Relaxed structures from a DFT study of these cases:
- Sn on In's site near the interface of amorphous HfO2 on amorphous In2O3
- Sn on In's site with added H near the interface of amorphous HfO2 on amorphous In2O3

They can include metastable forms and reference structures, such as a clean host or a free molecule. Learned potentials proposed many of the starting structures, and made any amorphous part.

A periodic cell (HHf40In51O158Sn, charge +4), relaxed in r2SCAN:
251
Lattice="11 0 0 0 11 0 0 0 26.2338" pbc="T T T"
O 10.895 9.496 0.028
Hf 7.728 8.155 0.216
Hf 5.662 5.442 0.348
O 9.534 7.156 0.276
O 5.86 9.473 0.276
O 0.014 4.569 0.448
In 1.873 5.646 0.478
O 3.955 6.411 0.532
In 9.819 0.232 0.612
O 1.091 0.813 0.585
O 7.739 0.906 0.74
O 2.739 3.665 1.005
O 2.76 9.603 1.174
In 5.762 0.342 1.404
In 0.783 2.869 1.373
In 4.364 8.274 1.368
O 3.807 1.254 1.602
O 6.563 7.178 1.671
O 8.68 9.363 1.677
O 9.928 1.974 1.881
In 10.713 8.344 1.9
In 7.955 2.857 2.051
O 5.612 4.581 2.133
O 1.469 7.15 2.052
In 2.159 0.144 2.472
O 6.132 2.004 2.672
In 4.212 3.047 2.713
O 1.047 4.831 2.94
O 8.27 4.683 3.122
O 0.236 10.178 3.095
O 5.656 10.154 3.248
O 1.409 1.978 3.277
In 7.502 9.136 3.336
O 4.277 7.494 3.366
In 6.513 5.926 3.464
In 10.16 5.367 3.634
In 2.43 6.428 3.77
O 10.032 7.482 3.753
In 10.33 1.394 3.889
O 8.297 1.944 4.099
O 3.524 4.495 4.196
O 7.153 7.558 4.55
O 2.712 10.537 4.511
In 6.378 0.912 4.568
O 4.363 1.966 4.656
O 10.46 3.424 4.706
In 1.598 3.6 4.675
In 4.283 9.033 4.829
O 7.915 10.359 4.977
In 0.834 9.578 5.06
O 2.278 8.011 5.283
O 6.453 4.968 5.412
In 8.331 3.585 5.463
O 1.308 5.567 5.596
O 10.743 0.467 5.692
O 9.272 5.513 5.723
In 8.967 7.548 5.657
In 4.845 3.66 5.817
In 3.223 0.848 6.131
O 6.732 2.359 6.209
O 5.139 10.655 6.171
O 1.864 2.572 6.464
O 10.413 8.884 6.522
O 4.666 7.855 6.619
In 9.02 10.579 6.668
In 2.729 6.624 6.906
In 10.793 4.966 7.06
In 6.087 6.291 7.094
O 7.604 7.856 7.245
O 4.254 5.136 7.252
O 9.663 3.118 7.395
In 0.34 1.593 7.514
O 4.229 2.291 7.476
O 1.883 10.852 7.567
In 6.027 1.317 7.839
In 5.767 9.294 7.843
O 7.443 10.73 8.14
O 1.636 5.079 8.167
O 10.144 0.114 8.402
O 10.248 6.553 8.374
In 2.975 3.572 8.527
O 7.331 5.167 8.601
O 1.92 7.731 8.583
In 0.339 9.252 8.552
O 4.727 10.905 8.973
In 8.344 7.125 9.094
O 5.879 7.647 9.156
H 2.623 7.995 9.205
In 8.674 3.427 9.302
O 1.507 2.142 9.353
In 2.672 0.321 9.537
O 6.637 2.376 9.557
O 9.566 8.858 9.71
In 0.726 5.918 9.824
O 10.442 4.268 9.937
In 8.678 10.812 10.001
In 6.016 4.465 10.124
O 4.026 4.198 10.184
O 1.408 9.882 10.328
O 9.309 1.788 10.631
In 5.573 0.777 10.794
O 6.519 9.872 10.918
In 0.328 2.795 11.101
O 3.597 7.553 11.138
Sn 5.68 7.972 11.133
O 7.85 7.329 11.173
O 3.606 1.065 11.277
O 7.776 4.254 11.295
O 0.47 7.159 11.444
O 1.658 4.763 11.517
O 5.693 5.968 11.652
In 9.675 8.267 11.811
In 1.946 8.641 11.903
In 3.636 5.432 11.952
O 8.948 10.262 12.06
O 6.706 1.164 12.431
In 8.254 2.571 12.42
In 7.646 5.833 12.723
O 1.052 1.666 12.778
O 10.198 3.673 12.84
In 3.108 2.183 12.955
In 0.22 5.492 12.981
O 4.44 3.719 13.088
O 5.788 8.536 13.119
In 7.072 10.227 13.183
O 0.183 9.027 13.281
O 9.468 6.768 13.374
O 3.086 9.109 13.553
In 10.197 10.804 13.657
O 9.249 1.59 14.018
O 3.878 6.132 14.087
O 7.185 3.424 14.175
O 1.503 4.071 14.24
O 6.641 5.959 14.524
O 3.691 1.006 14.57
Hf 0.138 2.659 14.557
O 8.773 9.358 14.633
Hf 4.431 8.082 14.703
Hf 5.385 4.245 14.812
O 0.774 6.501 14.762
In 2.209 10.5 14.793
O 6.885 0.316 15.113
Hf 10.381 7.929 15.143
O 0.48 0.578 15.164
Hf 2.412 5.504 15.52
Hf 7.946 2.191 15.632
O 9.67 3.584 15.667
O 6.169 8.411 15.698
O 1.063 8.946 15.763
O 3.576 3.852 15.898
O 3.795 9.766 16.087
Hf 4.913 0.641 16.204
O 9.139 6.444 16.174
O 5.888 2.581 16.254
O 3.303 7.226 16.295
Hf 7.102 6.779 16.389
Hf 8.039 10.059 16.484
O 9.17 0.754 16.584
O 0.945 2.508 16.567
O 5.677 5.323 16.692
O 9.874 9.011 16.926
Hf 9.375 4.718 17.292
Hf 0.11 0.903 17.441
O 1.785 5.086 17.388
Hf 2.3 8.608 17.372
O 8.029 3.204 17.493
O 6.27 10.766 17.483
O 3.607 1.145 17.611
Hf 2.587 3.159 17.662
O 7.608 8.38 17.65
Hf 6.25 3.989 18.032
O 1.32 10.389 17.996
O 0.759 7.489 18.112
O 7.642 5.629 18.226
O 4.421 3.412 18.561
O 10.628 4.5 18.773
O 8.558 10.296 18.821
O 10.055 1.636 19.037
O 1.494 1.731 18.955
Hf 10.16 8.656 18.978
Hf 6.595 9.713 19.145
O 3.189 9.102 19.161
Hf 2.924 0.198 19.415
Hf 1.254 5.857 19.355
O 5.847 7.886 19.381
O 2.153 3.933 19.646
O 3.182 6.314 19.594
O 9.04 7.307 19.855
O 4.975 10.741 19.929
O 6.135 4.51 20.084
Hf 0.236 2.991 20.151
Hf 7.16 6.438 20.209
Hf 8.956 0.616 20.442
O 10.542 10.028 20.377
Hf 4.107 3.698 20.534
Hf 4.036 7.741 20.511
O 7.219 1.831 20.589
O 0.461 7.551 20.582
O 3.68 1.729 20.788
O 7.218 10.278 21.062
O 0.306 4.983 21.173
O 1.972 10.782 21.234
O 8.464 5.176 21.252
O 9.594 2.525 21.354
O 5.501 6.723 21.494
Hf 5.645 0.811 21.551
Hf 7.481 3.524 21.825
Hf 0.883 9.162 21.804
Hf 9.905 6.585 21.85
O 1.11 2.523 21.996
O 3.216 4.749 21.992
O 7.835 7.609 22.003
O 2.789 8.114 22.044
O 5.392 2.884 22.151
O 9.301 0.186 22.407
O 10.03 8.569 22.671
O 4.274 10.963 22.748
Hf 2.49 1.106 22.84
Hf 8.067 9.598 22.904
Hf 1.337 4.484 23.01
O 6.479 4.832 23.166
O 0.699 6.524 23.169
Hf 10.246 1.831 23.298
Hf 6.492 6.845 23.381
O 6.798 0.361 23.529
O 8.22 2.834 23.528
Hf 4.47 4.42 23.612
O 6.182 8.872 23.638
O 0.818 0.621 23.801
O 3.026 2.846 23.831
O 9.269 6.3 23.902
O 4.565 6.467 23.927
O 1.188 9.067 23.866
O 10.783 3.703 24.019
Hf 2.654 7.343 24.005
O 2.511 5.253 24.52
Hf 5.048 10.335 24.537
Hf 10.488 7.899 24.702
O 8.605 9.046 24.822
O 3.147 0.44 24.888
O 9.377 1.184 25.039
O 3.557 8.92 24.958
Hf 7.441 1.813 25.103
In 9.426 4.774 25.354
O 6.903 6.583 25.414
O 5.023 3.888 25.499
O 5.504 1.138 25.6
O 1.295 7.36 25.614
Hf 1.815 10.096 25.6
In 3.591 2.25 25.88
O 7.825 3.665 26.221

A periodic cell (HHf40In51O158Sn, charge +2), relaxed in r2SCAN:
251
Lattice="11 0 0 0 11 0 0 0 26.2338" pbc="T T T"
O 10.885 9.507 0.015
Hf 7.729 8.148 0.212
Hf 5.636 5.452 0.337
O 9.536 7.157 0.264
O 5.841 9.462 0.282
O 0.001 4.588 0.434
In 1.833 5.697 0.523
O 3.937 6.417 0.535
In 9.84 0.249 0.62
O 1.076 0.843 0.578
O 7.739 0.894 0.749
O 2.737 3.683 1.003
O 2.784 9.678 1.114
In 5.744 0.34 1.401
In 0.781 2.916 1.415
In 4.297 8.284 1.364
O 3.799 1.27 1.604
O 6.581 7.164 1.67
O 8.68 9.348 1.678
O 9.925 1.993 1.893
In 10.735 8.329 1.885
In 7.945 2.844 2.049
O 5.618 4.583 2.121
O 1.516 7.237 2.054
In 2.14 0.15 2.451
O 6.119 2.007 2.668
In 4.208 3.059 2.705
O 1.044 4.758 2.931
O 8.28 4.659 3.145
O 0.22 10.18 3.088
O 1.394 1.948 3.301
In 7.491 9.127 3.327
O 5.655 10.164 3.258
O 4.268 7.501 3.36
In 6.526 5.918 3.454
In 10.187 5.343 3.643
In 2.391 6.419 3.738
O 10.04 7.467 3.757
In 10.325 1.399 3.904
O 8.284 1.912 4.099
O 3.53 4.497 4.198
O 7.144 7.551 4.549
O 2.702 10.529 4.51
In 6.374 0.906 4.567
O 4.359 1.958 4.66
In 1.595 3.589 4.672
O 10.445 3.409 4.772
In 4.269 9.025 4.828
In 0.822 9.559 5.037
O 7.903 10.329 4.991
O 2.272 8.003 5.284
In 8.327 3.575 5.446
O 6.448 4.963 5.408
O 1.292 5.562 5.59
In 8.967 7.547 5.646
O 10.742 0.455 5.703
O 9.255 5.513 5.732
In 4.838 3.658 5.811
In 3.212 0.843 6.131
O 6.728 2.357 6.214
O 5.122 10.651 6.184
O 1.863 2.566 6.473
O 10.419 8.877 6.528
O 4.664 7.854 6.625
In 9.021 10.568 6.671
In 2.717 6.617 6.893
In 10.783 4.95 7.051
In 6.09 6.292 7.085
O 4.249 5.138 7.245
O 7.607 7.855 7.243
O 9.659 3.109 7.427
In 0.333 1.597 7.52
O 4.226 2.293 7.482
O 1.883 10.859 7.598
In 5.759 9.301 7.848
In 6.024 1.326 7.856
O 7.437 10.734 8.135
O 1.629 5.077 8.165
O 10.137 0.116 8.411
O 10.243 6.532 8.377
In 2.978 3.58 8.531
O 7.325 5.174 8.604
O 1.92 7.733 8.581
In 0.359 9.276 8.561
O 4.726 10.917 9
In 8.351 7.129 9.093
O 5.892 7.661 9.164
H 2.626 7.987 9.205
In 8.676 3.437 9.318
O 1.504 2.155 9.362
In 2.676 0.346 9.567
O 6.627 2.385 9.576
O 9.583 8.857 9.71
In 0.728 5.922 9.826
O 10.442 4.279 9.963
In 8.66 10.805 10.008
In 6.022 4.482 10.141
O 4.029 4.245 10.174
O 1.429 9.889 10.349
O 9.303 1.79 10.636
In 5.568 0.79 10.83
O 6.552 9.895 10.901
In 0.325 2.8 11.114
O 3.621 7.564 11.128
Sn 5.707 7.989 11.144
O 7.864 7.335 11.173
O 3.603 1.129 11.3
O 7.786 4.273 11.299
O 0.5 7.173 11.445
O 1.669 4.772 11.529
O 5.711 5.982 11.67
In 9.697 8.265 11.819
In 1.984 8.649 11.929
In 3.648 5.454 11.967
O 8.977 10.263 12.055
O 6.734 1.159 12.444
In 8.259 2.591 12.427
O 1.022 1.643 12.777
O 10.21 3.683 12.846
In 7.66 5.85 12.755
In 3.073 2.237 13.003
In 0.225 5.499 12.994
O 4.456 3.738 13.092
O 5.834 8.55 13.117
In 7.117 10.231 13.217
O 0.212 9.038 13.288
O 9.488 6.782 13.374
O 3.164 9.129 13.544
In 10.243 10.841 13.616
O 9.257 1.604 14.017
O 3.907 6.148 14.096
O 7.193 3.472 14.159
O 1.549 4.027 14.232
O 3.677 1.035 14.586
Hf 0.139 2.661 14.581
O 6.668 6.008 14.56
O 8.802 9.389 14.627
Hf 4.502 8.111 14.747
Hf 5.399 4.3 14.818
O 0.763 6.469 14.779
In 2.249 10.485 14.819
O 6.89 0.349 15.121
O 0.494 0.564 15.159
Hf 10.461 8.017 15.179
Hf 2.429 5.526 15.527
Hf 7.945 2.219 15.628
O 9.678 3.638 15.643
O 6.233 8.467 15.74
O 1.214 8.875 15.707
O 3.588 3.877 15.905
O 3.867 9.775 16.076
Hf 4.927 0.648 16.204
O 9.191 6.534 16.231
O 5.901 2.619 16.251
O 3.369 7.214 16.324
Hf 7.138 6.848 16.45
Hf 8.062 10.071 16.496
O 9.145 0.819 16.576
O 0.913 2.483 16.581
O 5.696 5.366 16.704
O 10.008 9.292 16.879
Hf 9.389 4.748 17.282
Hf 0.103 0.827 17.419
O 1.757 5.088 17.373
Hf 2.279 8.56 17.387
O 8.039 3.239 17.479
O 6.258 10.747 17.477
O 3.649 1.19 17.618
Hf 2.573 3.154 17.658
O 7.777 8.378 17.745
O 1.49 10.437 17.884
Hf 6.247 4.008 18.019
O 0.673 7.504 18.098
O 7.651 5.633 18.241
O 4.403 3.462 18.552
O 10.614 4.481 18.773
Hf 9.949 8.636 18.839
O 8.499 10.376 18.803
O 1.492 1.71 18.944
O 10.07 1.598 19.035
Hf 6.574 9.692 19.131
O 3.173 9.079 19.189
Hf 2.925 0.181 19.384
Hf 1.212 5.854 19.363
O 5.828 7.862 19.37
O 2.133 3.922 19.638
O 3.146 6.306 19.561
O 9.043 7.228 19.896
O 4.967 10.742 19.908
Hf 0.234 2.962 20.141
O 6.133 4.489 20.084
Hf 7.14 6.423 20.219
O 10.512 9.94 20.252
Hf 8.945 0.613 20.427
Hf 4.095 3.689 20.529
Hf 4.028 7.7 20.506
O 7.209 1.815 20.591
O 0.486 7.459 20.612
O 3.671 1.722 20.779
O 7.199 10.255 21.053
O 0.287 4.935 21.178
O 1.933 10.775 21.209
O 9.584 2.504 21.346
O 8.434 5.15 21.28
Hf 5.63 0.795 21.537
O 5.478 6.676 21.503
Hf 0.854 9.12 21.729
Hf 7.457 3.505 21.835
Hf 9.9 6.548 21.837
O 1.095 2.49 21.993
O 3.2 4.738 21.985
O 7.804 7.601 21.998
O 2.78 8.091 22.032
O 5.377 2.868 22.148
O 9.33 0.14 22.375
O 10.018 8.54 22.634
O 4.264 10.94 22.731
Hf 2.476 1.082 22.826
Hf 8.057 9.572 22.887
Hf 1.323 4.463 23.018
O 6.465 4.802 23.196
O 0.67 6.484 23.187
Hf 10.238 1.803 23.289
Hf 6.478 6.822 23.377
O 6.792 0.343 23.517
O 8.215 2.8 23.523
Hf 4.447 4.411 23.618
O 6.172 8.853 23.642
O 0.82 0.616 23.829
O 3.005 2.834 23.82
O 1.165 9.059 23.816
O 9.239 6.289 23.897
O 4.556 6.452 23.95
O 10.766 3.672 24.013
Hf 2.631 7.329 23.991
O 2.499 5.241 24.517
Hf 5.037 10.32 24.532
Hf 10.485 7.884 24.678
O 8.599 9.028 24.802
O 3.149 0.44 24.868
O 3.538 8.919 24.923
O 9.363 1.142 25.024
Hf 7.437 1.788 25.103
In 9.419 4.764 25.341
O 6.894 6.576 25.416
O 5.003 3.879 25.506
O 5.499 1.126 25.597
O 1.294 7.389 25.598
Hf 1.79 10.101 25.555
In 3.56 2.246 25.88
O 7.833 3.636 26.212

A periodic cell (HHf40In51O158Sn, charge +2), relaxed in r2SCAN:
251
Lattice="11 0 0 0 11 0 0 0 26.2338" pbc="T T T"
O 10.873 9.504 0.013
Hf 7.719 8.151 0.218
Hf 5.609 5.461 0.328
O 9.524 7.157 0.263
O 5.83 9.464 0.274
O 10.994 4.591 0.419
O 3.916 6.429 0.533
In 9.834 0.25 0.618
O 1.071 0.838 0.571
In 1.818 5.705 0.551
O 7.731 0.892 0.743
O 2.732 3.684 0.994
O 2.785 9.676 1.114
In 5.74 0.335 1.402
In 0.776 2.918 1.404
In 4.301 8.284 1.387
O 3.796 1.271 1.599
O 6.55 7.169 1.659
O 8.666 9.353 1.677
O 9.921 1.997 1.884
In 10.728 8.334 1.89
In 7.937 2.844 2.035
O 5.608 4.588 2.107
O 1.512 7.246 2.077
In 2.14 0.152 2.45
O 6.115 2.008 2.659
In 4.208 3.059 2.699
O 1.022 4.755 2.904
O 8.258 4.657 3.133
O 0.217 10.189 3.08
O 1.39 1.954 3.289
In 7.506 9.139 3.347
O 5.658 10.163 3.263
In 6.499 5.931 3.447
O 4.276 7.492 3.378
In 10.169 5.353 3.613
O 9.998 7.47 3.735
In 2.386 6.431 3.769
In 10.326 1.411 3.901
O 8.283 1.916 4.081
O 3.524 4.494 4.177
O 7.134 7.554 4.547
O 2.716 10.544 4.505
In 6.374 0.918 4.572
O 4.38 1.965 4.662
In 1.592 3.604 4.651
O 10.443 3.416 4.785
In 4.27 9.028 4.843
In 0.824 9.572 5.027
O 7.892 10.354 5.006
O 2.275 8.034 5.282
In 8.298 3.586 5.408
O 6.417 4.967 5.396
O 1.293 5.591 5.556
O 10.756 0.467 5.696
O 9.223 5.504 5.678
In 8.954 7.537 5.665
In 4.809 3.673 5.818
In 3.243 0.85 6.134
O 6.747 2.357 6.225
O 5.146 10.667 6.214
O 1.903 2.569 6.435
O 10.393 8.884 6.482
O 4.65 7.885 6.656
In 9.036 10.564 6.669
In 10.771 4.947 6.976
In 2.646 6.707 6.977
In 6.053 6.299 7.069
O 4.202 5.173 7.231
O 7.555 7.88 7.228
In 0.377 1.618 7.495
O 4.255 2.308 7.497
O 9.698 3.105 7.451
O 1.939 10.89 7.611
In 6.056 1.339 7.885
In 5.75 9.306 7.868
O 1.563 5.013 8.131
O 7.484 10.737 8.213
O 10.094 6.472 8.289
O 10.228 0.096 8.366
In 2.982 3.609 8.509
In 0.444 9.257 8.542
O 7.28 5.175 8.591
O 1.758 7.683 8.586
In 8.291 7.159 9.092
O 4.77 10.931 9.053
O 5.949 7.697 9.221
O 1.514 2.183 9.349
In 8.738 3.535 9.303
In 2.684 0.366 9.587
O 6.665 2.361 9.611
In 0.714 6.087 9.692
O 9.6 8.854 9.694
In 8.841 10.886 9.945
In 6.026 4.423 10.127
O 10.428 4.445 10.067
O 4.034 4.236 10.164
O 1.375 9.988 10.429
O 9.412 1.843 10.609
In 5.547 0.783 10.887
In 0.386 2.92 11.071
O 7.824 4.235 11.245
O 7.865 7.317 11.214
Sn 5.7 7.869 11.207
O 3.579 1.179 11.328
O 3.677 7.471 11.309
O 6.249 9.809 11.287
O 0.53 7.185 11.445
O 1.694 4.742 11.538
O 5.759 5.876 11.724
In 9.708 8.268 11.793
In 2.036 8.646 11.865
In 3.659 5.396 11.972
O 8.98 10.29 11.992
O 6.792 1.169 12.427
In 8.303 2.576 12.383
O 0.936 1.619 12.724
In 7.795 5.711 12.745
O 10.203 3.719 12.872
In 0.257 5.523 12.933
In 3.014 2.253 13.045
O 4.443 3.71 13.109
In 7.176 10.239 13.239
In 10.469 0.027 13.272
O 5.913 8.289 13.328
O 0.183 9.088 13.275
O 9.526 6.793 13.357
O 3.171 9.146 13.547
H 6.399 7.54 13.789
O 9.246 1.579 13.988
O 7.206 3.57 14.114
O 1.581 3.947 14.215
O 3.948 6.097 14.206
O 6.767 6.121 14.513
O 3.633 1.021 14.594
Hf 0.094 2.675 14.602
O 8.658 9.276 14.65
O 0.77 6.469 14.733
Hf 5.369 4.367 14.795
In 2.199 10.476 14.835
Hf 4.325 8.114 14.918
O 6.858 0.363 15.1
O 0.454 0.572 15.111
Hf 10.428 8.054 15.126
Hf 2.379 5.486 15.539
Hf 7.914 2.26 15.577
O 9.653 3.662 15.635
O 1.194 8.848 15.706
O 3.582 3.874 15.924
O 6.049 8.398 15.87
O 3.774 9.791 16.142
Hf 4.894 0.681 16.204
O 5.881 2.637 16.2
O 9.23 6.562 16.248
O 3.255 7.183 16.403
Hf 7.155 6.877 16.456
Hf 8.066 10.132 16.473
O 9.102 0.886 16.563
O 0.874 2.472 16.587
O 5.71 5.392 16.657
O 10.019 9.403 16.854
Hf 9.382 4.768 17.287
Hf 0.052 0.813 17.407
O 8.005 3.269 17.443
O 1.683 5.062 17.368
O 6.229 10.754 17.446
Hf 2.183 8.565 17.45
O 3.632 1.211 17.626
Hf 2.543 3.145 17.672
O 7.809 8.415 17.719
O 1.46 10.45 17.892
Hf 6.225 4.036 17.998
O 0.593 7.508 18.134
O 7.635 5.658 18.226
O 4.385 3.487 18.541
O 10.574 4.475 18.796
Hf 9.87 8.659 18.798
O 8.46 10.416 18.788
O 1.471 1.712 18.946
O 10.052 1.592 19.033
Hf 6.543 9.71 19.112
O 3.138 9.091 19.212
Hf 2.9 0.19 19.394
Hf 1.174 5.849 19.39
O 5.823 7.871 19.356
O 3.105 6.332 19.536
O 2.116 3.925 19.641
O 9.027 7.236 19.89
O 4.951 10.754 19.896
Hf 0.216 2.954 20.147
O 6.123 4.496 20.065
Hf 7.127 6.43 20.226
O 10.473 9.915 20.236
Hf 8.923 0.614 20.428
Hf 4.086 3.686 20.527
Hf 4.01 7.698 20.506
O 7.192 1.815 20.587
O 0.493 7.427 20.661
O 3.651 1.724 20.776
O 7.181 10.249 21.041
O 0.271 4.922 21.188
O 1.904 10.778 21.206
O 9.566 2.498 21.344
O 8.423 5.148 21.27
Hf 5.618 0.792 21.54
O 5.464 6.681 21.498
Hf 0.831 9.114 21.728
Hf 7.446 3.504 21.83
Hf 9.885 6.545 21.845
O 1.078 2.482 21.995
O 3.189 4.739 21.974
O 7.791 7.597 21.996
O 2.771 8.086 22.036
O 5.365 2.868 22.138
O 9.317 0.132 22.37
O 10.003 8.536 22.636
O 4.245 10.936 22.724
Hf 2.459 1.077 22.83
Hf 8.04 9.569 22.883
Hf 1.311 4.455 23.028
O 6.451 4.803 23.181
O 0.642 6.467 23.215
Hf 10.223 1.795 23.289
Hf 6.473 6.82 23.385
O 6.774 0.341 23.501
O 8.199 2.793 23.515
Hf 4.433 4.412 23.614
O 6.156 8.851 23.631
O 0.804 0.609 23.829
O 2.989 2.834 23.813
O 1.151 9.05 23.814
O 9.208 6.287 23.894
O 10.749 3.663 24.011
O 4.551 6.45 23.955
Hf 2.619 7.325 23.997
O 2.497 5.239 24.512
Hf 5.023 10.315 24.53
Hf 10.473 7.879 24.682
O 8.58 9.022 24.797
O 3.137 0.438 24.865
O 3.527 8.919 24.915
O 9.348 1.132 25.018
Hf 7.425 1.787 25.101
In 9.407 4.763 25.336
O 6.885 6.574 25.416
O 4.996 3.877 25.497
O 5.49 1.122 25.591
O 1.287 7.392 25.608
Hf 1.782 10.094 25.559
In 3.553 2.244 25.878
O 7.829 3.625 26.198

A periodic cell (HHf40In51O158Sn, charge +2), relaxed in r2SCAN:
251
Lattice="11 0 0 0 11 0 0 0 26.2338" pbc="T T T"
O 10.885 9.508 0.026
Hf 7.719 8.156 0.229
Hf 5.569 5.497 0.317
O 9.523 7.173 0.287
O 5.834 9.482 0.277
O 10.971 4.582 0.43
O 3.876 6.458 0.535
In 9.831 0.248 0.636
O 1.069 0.85 0.576
In 1.792 5.7 0.597
O 7.732 0.888 0.751
O 2.717 3.692 1.003
O 2.782 9.691 1.13
In 5.731 0.357 1.4
In 0.762 2.914 1.411
In 4.303 8.303 1.398
O 3.785 1.287 1.603
O 6.506 7.201 1.654
O 8.666 9.361 1.686
O 9.911 1.996 1.9
In 10.724 8.348 1.904
In 7.932 2.86 2.036
O 5.583 4.62 2.096
O 1.505 7.264 2.094
In 2.129 0.168 2.461
O 6.103 2.033 2.656
In 4.194 3.086 2.698
O 1.011 4.768 2.908
O 8.232 4.677 3.148
O 0.205 10.202 3.09
O 1.371 1.966 3.303
In 7.492 9.185 3.35
O 5.635 10.186 3.256
In 6.459 5.968 3.444
O 4.264 7.505 3.389
In 10.155 5.358 3.616
O 10.019 7.473 3.749
In 2.369 6.451 3.789
In 10.304 1.428 3.923
O 8.264 1.945 4.085
O 3.503 4.527 4.18
O 7.145 7.583 4.529
O 2.694 10.562 4.51
In 6.347 0.95 4.57
O 4.339 2.008 4.655
In 1.581 3.612 4.662
O 10.427 3.439 4.798
In 4.248 9.058 4.832
In 0.809 9.592 5.045
O 7.887 10.391 4.999
O 2.253 8.048 5.304
In 8.262 3.629 5.391
O 6.385 5.027 5.396
O 1.284 5.596 5.574
In 8.958 7.552 5.646
O 10.736 0.474 5.711
O 9.211 5.519 5.7
In 4.784 3.721 5.817
In 3.207 0.88 6.134
O 6.7 2.425 6.199
O 5.121 10.722 6.175
O 1.845 2.573 6.459
O 10.396 8.886 6.506
O 4.649 7.934 6.623
In 9.024 10.569 6.681
In 10.76 4.913 6.979
In 2.62 6.714 6.989
In 6.034 6.354 7.074
O 7.581 7.896 7.224
O 4.193 5.213 7.259
In 0.332 1.595 7.542
O 4.224 2.348 7.478
O 9.673 3.1 7.482
O 1.904 10.89 7.611
In 5.753 9.37 7.822
In 6.031 1.388 7.85
O 1.55 5.011 8.143
O 7.439 10.788 8.121
O 10.162 6.47 8.297
O 10.162 0.081 8.42
In 2.948 3.598 8.527
O 7.293 5.206 8.602
In 0.421 9.238 8.57
O 1.839 7.684 8.681
In 8.347 7.138 9.047
O 4.731 10.977 9.005
O 5.852 7.71 9.122
In 8.688 3.495 9.343
O 1.49 2.174 9.381
In 2.672 0.361 9.59
O 6.631 2.431 9.579
In 0.702 6.02 9.744
O 9.585 8.827 9.707
H 3.304 7.781 10.01
In 8.69 10.814 9.998
O 10.375 4.399 10.117
In 5.998 4.518 10.118
O 4.014 4.212 10.186
O 1.332 10.01 10.407
O 9.301 1.824 10.647
In 5.587 0.844 10.827
O 6.619 9.961 10.843
O 3.607 7.827 10.946
In 0.325 2.835 11.115
O 7.823 7.333 11.144
Sn 5.801 8.065 11.08
O 3.616 1.143 11.323
O 7.697 4.292 11.366
O 1.654 4.788 11.506
O 0.49 7.181 11.462
O 5.591 6.066 11.607
In 9.665 8.257 11.809
In 1.885 8.732 11.925
In 3.625 5.324 12.002
O 8.985 10.264 12.055
O 6.731 1.182 12.469
In 8.27 2.608 12.455
O 0.996 1.611 12.776
In 7.561 5.884 12.761
O 10.211 3.67 12.893
In 0.186 5.506 12.943
In 3.056 2.206 13.04
O 5.807 8.6 13.035
O 4.482 3.699 13.14
In 7.131 10.257 13.231
O 9.421 6.773 13.346
O 0.183 9.011 13.314
O 3.147 9.146 13.491
In 10.26 10.838 13.606
O 3.655 6.257 13.935
O 9.261 1.581 14.039
O 7.247 3.445 14.24
O 1.602 3.963 14.19
O 6.446 5.996 14.501
O 3.686 1.003 14.608
Hf 0.154 2.644 14.582
O 8.812 9.381 14.628
Hf 4.48 8.075 14.666
O 0.658 6.36 14.819
In 2.242 10.454 14.825
Hf 5.437 4.172 14.879
O 6.907 0.314 15.138
O 0.501 0.54 15.175
Hf 10.428 7.976 15.182
Hf 2.4 5.496 15.488
O 6.233 8.443 15.616
Hf 7.983 2.15 15.677
O 9.705 3.576 15.696
O 1.21 8.822 15.705
O 3.597 3.867 15.903
O 3.856 9.72 16.066
Hf 4.937 0.595 16.222
O 9.081 6.466 16.172
O 5.918 2.547 16.288
O 3.413 7.155 16.283
Hf 7.076 6.824 16.44
Hf 8.061 9.993 16.508
O 9.178 0.734 16.608
O 0.964 2.467 16.573
O 5.73 5.273 16.72
O 9.939 9.082 16.912
Hf 9.37 4.732 17.29
Hf 0.137 0.837 17.433
O 1.787 5.067 17.371
Hf 2.335 8.527 17.356
O 8.062 3.19 17.52
O 6.281 10.739 17.496
O 3.642 1.134 17.619
Hf 2.598 3.141 17.662
O 7.579 8.341 17.709
O 1.436 10.371 17.915
Hf 6.283 3.957 18.075
O 0.748 7.46 18.091
O 7.647 5.606 18.272
O 4.427 3.409 18.565
O 10.625 4.475 18.76
O 8.546 10.271 18.825
Hf 10.102 8.616 18.934
O 10.075 1.585 19.035
O 1.504 1.687 18.95
Hf 6.588 9.657 19.141
O 3.188 9.045 19.18
Hf 1.242 5.829 19.35
Hf 2.931 0.147 19.399
O 5.812 7.853 19.442
O 2.145 3.899 19.634
O 3.173 6.271 19.587
O 9.039 7.26 19.884
O 4.97 10.721 19.916
Hf 0.236 2.953 20.141
O 6.134 4.477 20.113
Hf 7.141 6.419 20.237
O 10.558 9.979 20.321
Hf 8.954 0.585 20.427
Hf 4.101 3.667 20.54
Hf 4.027 7.676 20.543
O 7.216 1.806 20.581
O 0.467 7.502 20.574
O 3.672 1.701 20.788
O 7.208 10.249 21.057
O 0.3 4.945 21.162
O 1.97 10.743 21.229
O 9.591 2.492 21.343
O 8.449 5.146 21.281
Hf 5.64 0.778 21.539
O 5.474 6.645 21.542
Hf 7.467 3.494 21.836
Hf 9.903 6.552 21.844
Hf 0.877 9.116 21.784
O 1.105 2.485 21.985
O 3.208 4.725 21.985
O 7.809 7.59 22.002
O 2.774 8.065 22.07
O 5.386 2.851 22.152
O 9.312 0.142 22.384
O 10.018 8.539 22.652
O 4.273 10.934 22.739
Hf 2.493 1.081 22.827
Hf 8.052 9.569 22.899
Hf 1.329 4.463 23.012
O 6.479 4.786 23.205
O 0.667 6.486 23.172
Hf 10.243 1.791 23.289
Hf 6.497 6.806 23.398
O 6.795 0.326 23.522
O 8.225 2.785 23.521
Hf 4.454 4.403 23.619
O 6.167 8.839 23.644
O 0.825 0.593 23.807
O 3.011 2.829 23.819
O 9.231 6.286 23.901
O 1.163 9.039 23.859
O 10.77 3.666 24
O 4.579 6.434 24.011
Hf 2.632 7.31 24.042
O 2.499 5.231 24.505
Hf 5.038 10.312 24.545
Hf 10.473 7.881 24.703
O 8.588 9.025 24.814
O 3.149 0.443 24.871
O 3.532 8.919 24.943
O 9.374 1.13 25.027
Hf 7.443 1.774 25.104
In 9.407 4.739 25.32
O 6.909 6.565 25.433
O 4.989 3.885 25.514
O 5.496 1.133 25.591
O 1.264 7.344 25.616
Hf 1.791 10.115 25.573
In 3.554 2.254 25.883
O 7.846 3.603 26.196
